Relaxed point defects in AlZnSP (P3m1)

Each is one defect in a periodic cell, named by the atoms that it adds and removes. Nearby atoms may have rearranged, and its site needn't be the most stable one. Unless it was free, the lattice is the bulk crystal's, which may come from another functional.

Cu in place of one Zn atom (Al12CuP12S12Zn11, atomic moments summing to 0.7 μB), relaxed in HSE06:
48
Lattice="7.6805 0 -6.2846 -3.8403 6.6515 -6.2846 3.8403 6.6515 6.2846" pbc="T T T"
Cu 3.846 8.871 -9.407
S 0.009 6.655 -8.591
S 3.838 6.651 -8.649
S 5.785 9.984 -8.635
S 5.776 3.315 -8.547
Al -0.006 6.634 -6.285
Al 7.673 6.65 -6.284
Al 3.826 6.653 -6.327
Al 5.753 9.966 -6.324
Al 5.729 3.325 -6.232
Al 7.671 13.275 -6.242
P 3.83 8.867 -5.562
P 3.809 2.212 -5.511
P 7.681 2.21 -5.456
P -1.918 5.525 -5.51
P 1.923 5.534 -5.534
P 5.743 5.554 -5.536
P 0.011 8.854 -5.54
P 7.678 8.872 -5.535
P 5.735 12.174 -5.539
Zn 3.833 2.226 -3.159
Zn -1.913 5.538 -3.159
Zn 1.928 5.55 -3.174
Zn 5.759 5.549 -3.18
Zn 0.015 8.874 -3.186
Zn 3.844 8.872 -3.203
Zn 7.688 8.878 -3.176
Zn 5.759 12.187 -3.186
S 1.911 3.337 -2.265
S 5.756 3.337 -2.349
S 0.011 6.659 -2.307
S 3.846 6.665 -2.312
S 7.686 6.661 -2.312
S 1.937 9.981 -2.313
S 5.761 9.973 -2.311
Al 1.934 3.338 0.05
Al 5.752 3.329 -0.036
Al 3.838 6.651 -0.004
Al 7.665 6.653 -0.004
Al 1.921 9.969 -0.006
Al 5.738 9.97 -0.004
P 5.753 5.538 0.757
P 1.918 5.561 0.771
P 3.83 8.86 0.779
Zn 5.764 5.549 3.113
Zn 1.932 5.552 3.121
Zn 3.849 8.87 3.127
S 3.852 6.664 4.018

Cu in place of one Zn atom (Al12CuP12S12Zn11, charge -1), relaxed in HSE06:
48
Lattice="7.6805 0 -6.2846 -3.8403 6.6515 -6.2846 3.8403 6.6515 6.2846" pbc="T T T"
Zn 1.95 5.564 -9.453
Zn 5.743 5.561 -9.453
S 5.768 3.329 -8.591
S 0.002 6.652 -8.584
S 3.849 6.668 -8.603
S 5.762 9.981 -8.603
Al 7.671 0.033 -6.274
Al 1.919 3.323 -6.279
Al 5.786 3.306 -6.273
Al 3.835 6.645 -6.319
Al 7.673 6.642 -6.273
Al -0.012 6.652 -6.275
Al 5.75 9.977 -6.321
P 3.837 2.212 -5.528
P 7.671 2.212 -5.475
P -1.932 5.538 -5.526
P 1.913 5.543 -5.523
P 5.748 5.538 -5.526
P -0.005 8.871 -5.526
P 3.834 8.862 -5.526
P 7.666 8.865 -5.523
P 5.759 12.186 -5.525
Zn 3.868 2.232 -3.169
Cu 7.683 2.22 -3.181
Zn 1.923 5.543 -3.171
Zn 5.765 5.521 -3.17
Zn -0.019 8.885 -3.17
Zn 3.846 8.873 -3.182
Zn 7.686 8.874 -3.172
S 1.924 3.327 -2.306
S 5.773 3.327 -2.318
S 0.011 6.655 -2.298
S 3.842 6.661 -2.301
S 7.686 6.661 -2.298
S 1.932 9.982 -2.302
S 5.765 9.979 -2.3
Al 1.879 3.297 0.012
Al 5.752 3.318 -0.035
Al 3.829 6.643 0.005
Al 7.677 6.643 0.011
Al 1.907 9.974 0.004
P 1.915 5.53 0.76
P 5.751 5.533 0.761
P 3.834 8.866 0.755
Zn 1.925 5.524 3.118
Zn 5.762 5.549 3.112
Zn 3.844 8.874 3.11
S 3.849 6.662 3.978

Cu in place of one Zn atom (Al12CuP12S12Zn11, charge +1, atomic moments summing to 1.3 μB), loosely relaxed in HSE06:
48
Lattice="7.6805 0 -6.2846 -3.8403 6.6515 -6.2846 3.8403 6.6515 6.2846" pbc="T T T"
Cu 3.84 8.871 -9.401
S 3.835 6.648 -8.664
S 5.763 9.98 -8.656
S -0.008 6.646 -8.592
S 5.775 3.309 -8.546
Al 3.841 6.664 -6.35
Al 0.014 6.647 -6.298
Al 5.761 9.974 -6.346
Al 7.689 13.273 -6.255
Al 5.739 3.339 -6.242
P 3.812 2.206 -5.502
P -1.909 5.524 -5.501
P 1.927 5.537 -5.523
P 5.742 5.56 -5.523
P 0.016 8.856 -5.52
P 3.829 8.864 -5.531
P 7.666 8.872 -5.521
P 5.733 12.169 -5.525
P 7.684 2.204 -5.448
Zn 3.82 2.215 -3.155
Zn -1.909 5.529 -3.152
Zn 1.922 5.538 -3.166
Zn 5.756 5.556 -3.17
Zn 0.011 8.867 -3.17
Zn 3.842 8.867 -3.177
Zn 7.686 8.875 -3.163
Zn 5.745 12.184 -3.175
S 5.748 3.333 -2.36
S 1.899 3.323 -2.269
S 0.01 6.65 -2.308
S 3.835 6.654 -2.31
S 7.684 6.66 -2.309
S 1.928 9.982 -2.314
S 5.761 9.972 -2.309
Al 5.772 3.336 -0.058
Al 1.955 3.349 0.031
Al 0.004 6.661 -0.011
Al 3.848 6.659 -0.014
Al 7.676 6.657 -0.014
Al 1.922 9.977 -0.02
Al 5.759 9.981 -0.014
P 5.749 5.531 0.763
P 1.915 5.56 0.778
P 3.828 8.866 0.768
Zn 5.751 5.548 3.116
Zn 1.929 5.561 3.126
Zn 3.837 8.87 3.113
S 3.848 6.671 4.015
